Relaxed structures: Fm-3m Au(100) on Pnma GeS(100)

10 cells of Au(100) on 5 of GeS(100), with [011] along [011]; the film is strained by −2.1% and −4.0% in the plane and +4.6% along its normal. The learned potential PET-MAD placed the film on the substrate, for up to three pairs of terminations. DFT then relaxed up to 6 Å on each side of the interface, with the rest of the substrate held and the rest of the film rigid, and the same atoms of each slab alone.

The interface (Au60Ge50S50), relaxed in r2SCAN+rVV10:
160
Lattice="3.6021 4.4093 0 -10.8062 8.8186 0 0 0 50.4" pbc="T T F"
Ge -0.901 2.646 6.585
Ge -8.105 7.055 6.585
Ge -4.503 7.055 6.585
Ge -0.901 7.055 6.585
Ge -8.105 11.464 6.585
S -2.699 4.247 6.896
S 0.903 4.247 6.896
S -9.903 8.656 6.896
S -6.301 8.656 6.896
S -2.699 8.656 6.896
S -0.897 2.056 8.927
S -4.499 6.465 8.927
S -0.897 6.465 8.927
S -8.101 10.875 8.927
S -4.499 10.875 8.927
Ge -2.698 4.867 9.228
Ge 0.904 4.867 9.228
Ge -9.902 9.276 9.228
Ge -6.3 9.276 9.228
Ge -2.698 9.276 9.228
Ge -4.503 3.83 11.95
Ge -0.9 3.83 11.95
Ge 2.702 3.83 11.95
Ge -8.105 8.239 11.95
Ge -4.503 8.239 11.95
S -2.702 2.235 12.245
S 0.901 2.235 12.245
S -6.304 6.644 12.245
S -2.702 6.644 12.245
S -6.304 11.054 12.245
S -4.503 4.44 14.315
S -0.9 4.44 14.315
S 2.702 4.44 14.315
S -8.105 8.849 14.315
S -4.503 8.849 14.315
Ge 0.9 1.626 14.61
Ge -6.304 6.035 14.61
Ge -2.702 6.035 14.61
Ge 0.9 6.035 14.61
Ge -6.304 10.444 14.61
Ge -0.9 2.784 17.209
Ge -8.105 7.193 17.209
Ge -4.503 7.193 17.209
Ge -0.901 7.193 17.209
Ge -8.105 11.602 17.209
S -2.702 4.379 17.505
S 0.901 4.379 17.505
S -9.906 8.788 17.505
S -6.304 8.788 17.505
S -2.702 8.788 17.505
S -0.9 2.174 19.574
S -4.503 6.584 19.574
S -0.9 6.584 19.574
S -8.105 10.993 19.574
S -4.503 10.993 19.574
Ge -2.702 4.988 19.87
Ge 0.9 4.988 19.87
Ge -9.906 9.398 19.87
Ge -6.304 9.398 19.87
Ge -2.702 9.398 19.87
Ge -4.503 3.83 22.468
Ge -0.9 3.83 22.468
Ge 2.702 3.83 22.468
Ge -8.105 8.239 22.468
Ge -4.503 8.239 22.468
S -2.702 2.235 22.764
S 0.901 2.235 22.764
S -6.304 6.644 22.764
S -2.702 6.644 22.764
S -6.304 11.054 22.764
S -4.503 4.44 24.834
S -0.9 4.44 24.834
S 2.702 4.44 24.834
S -8.105 8.849 24.834
S -4.503 8.849 24.834
Ge 0.9 1.626 25.129
Ge -6.304 6.035 25.129
Ge -2.702 6.035 25.129
Ge 0.9 6.035 25.129
Ge -6.304 10.444 25.129
Ge -0.868 2.82 27.721
Ge -8.139 11.562 27.719
Ge -8.124 7.036 27.79
Ge -4.492 7.08 27.799
Ge -0.86 7.175 27.788
S 0.948 4.373 28.039
S -6.334 8.622 28.049
S -9.908 8.673 28.023
S -2.675 4.378 28.061
S -2.71 8.703 28.068
S -0.838 2.25 30.108
S -8.129 10.869 30.148
S -4.508 6.524 30.24
S -0.855 6.628 30.22
S -4.56 10.847 30.216
Ge -9.966 9.382 30.355
Ge -2.639 5 30.501
Ge 0.978 5.077 30.505
Ge -6.352 9.243 30.457
Ge -2.703 9.309 30.495
Au -10.05 8.778 32.788
Au -8.273 11.016 32.811
Au -6.576 8.687 32.949
Au -2.508 4.626 33.01
Au 1.417 4.919 33.042
Au -4.556 6.639 33.036
Au -0.719 6.835 33.036
Au -2.754 8.845 33.001
Au -4.764 10.883 33.013
Au -0.36 2.688 33.071
Au -2.37 2.653 35.124
Au -4.442 4.553 35.141
Au -0.58 4.861 35.14
Au -6.479 6.495 35.128
Au -2.647 6.769 35.14
Au -8.499 8.436 35.091
Au -4.688 8.699 35.118
Au -6.713 10.645 35.096
Au -0.169 0.905 35.242
Au 1.623 3.132 35.244
Au -0.349 2.981 37.316
Au -2.492 4.76 37.287
Au 1.452 5.188 37.313
Au -4.586 6.593 37.29
Au -0.689 6.964 37.284
Au -6.661 8.45 37.273
Au -2.786 8.8 37.289
Au -8.911 10.087 37.334
Au -4.86 10.65 37.27
Au -7.11 12.293 37.343
Au -0.103 1.056 39.441
Au -2.265 2.82 39.441
Au 1.698 3.26 39.441
Au -4.426 4.583 39.441
Au -0.464 5.024 39.441
Au -6.587 6.347 39.441
Au -2.625 6.788 39.441
Au -8.748 8.111 39.441
Au -4.786 8.552 39.441
Au -6.947 10.315 39.441
Au -0.288 3.034 41.606
Au -2.45 4.797 41.606
Au 1.512 5.238 41.606
Au -4.611 6.561 41.606
Au -0.649 7.002 41.606
Au -6.772 8.325 41.606
Au -2.81 8.766 41.606
Au -8.934 10.088 41.606
Au -4.971 10.529 41.606
Au -7.133 12.293 41.606
Au -0.108 1.05 43.77
Au -2.269 2.813 43.77
Au 1.694 3.254 43.77
Au -4.43 4.577 43.77
Au -0.468 5.018 43.77
Au -6.591 6.341 43.77
Au -2.629 6.782 43.77
Au -8.752 8.104 43.77
Au -4.79 8.545 43.77
Au -6.951 10.309 43.77

The strained slab of Fm-3m Au(100) alone (Au60), relaxed in r2SCAN+rVV10:
60
Lattice="3.6021 4.4093 0 -10.8062 8.8186 0 0 0 24" pbc="T T F"
Au -0.222 3.046 6.691
Au -2.383 4.81 6.691
Au 1.579 5.251 6.691
Au -4.545 6.574 6.691
Au -0.582 7.015 6.691
Au -6.706 8.338 6.691
Au -2.743 8.778 6.691
Au -8.867 10.101 6.691
Au -4.905 10.542 6.691
Au -7.066 12.306 6.691
Au -0.042 1.063 8.809
Au -2.203 2.826 8.809
Au 1.759 3.267 8.809
Au -4.364 4.59 8.809
Au -0.402 5.031 8.809
Au -6.526 6.354 8.809
Au -2.563 6.795 8.809
Au -8.687 8.117 8.809
Au -4.725 8.558 8.809
Au -6.886 10.322 8.809
Au -0.221 3.048 10.942
Au -2.383 4.811 10.942
Au 1.58 5.252 10.942
Au -4.544 6.575 10.942
Au -0.582 7.016 10.942
Au -6.705 8.339 10.942
Au -2.743 8.78 10.942
Au -8.866 10.102 10.942
Au -4.904 10.543 10.942
Au -7.065 12.307 10.942
Au -0.041 1.064 13.074
Au -2.202 2.828 13.074
Au 1.76 3.269 13.074
Au -4.363 4.591 13.074
Au -0.401 5.032 13.074
Au -6.524 6.355 13.074
Au -2.562 6.796 13.074
Au -8.686 8.119 13.074
Au -4.723 8.56 13.074
Au -6.885 10.323 13.074
Au -0.226 3.042 15.24
Au -2.387 4.805 15.24
Au 1.575 5.246 15.24
Au -4.548 6.569 15.24
Au -0.586 7.01 15.24
Au -6.71 8.333 15.24
Au -2.747 8.774 15.24
Au -8.871 10.097 15.24
Au -4.909 10.537 15.24
Au -7.07 12.301 15.24
Au -0.045 1.058 17.404
Au -2.206 2.821 17.404
Au 1.756 3.262 17.404
Au -4.367 4.585 17.404
Au -0.405 5.026 17.404
Au -6.529 6.349 17.404
Au -2.566 6.79 17.404
Au -8.69 8.113 17.404
Au -4.728 8.554 17.404
Au -6.889 10.317 17.404
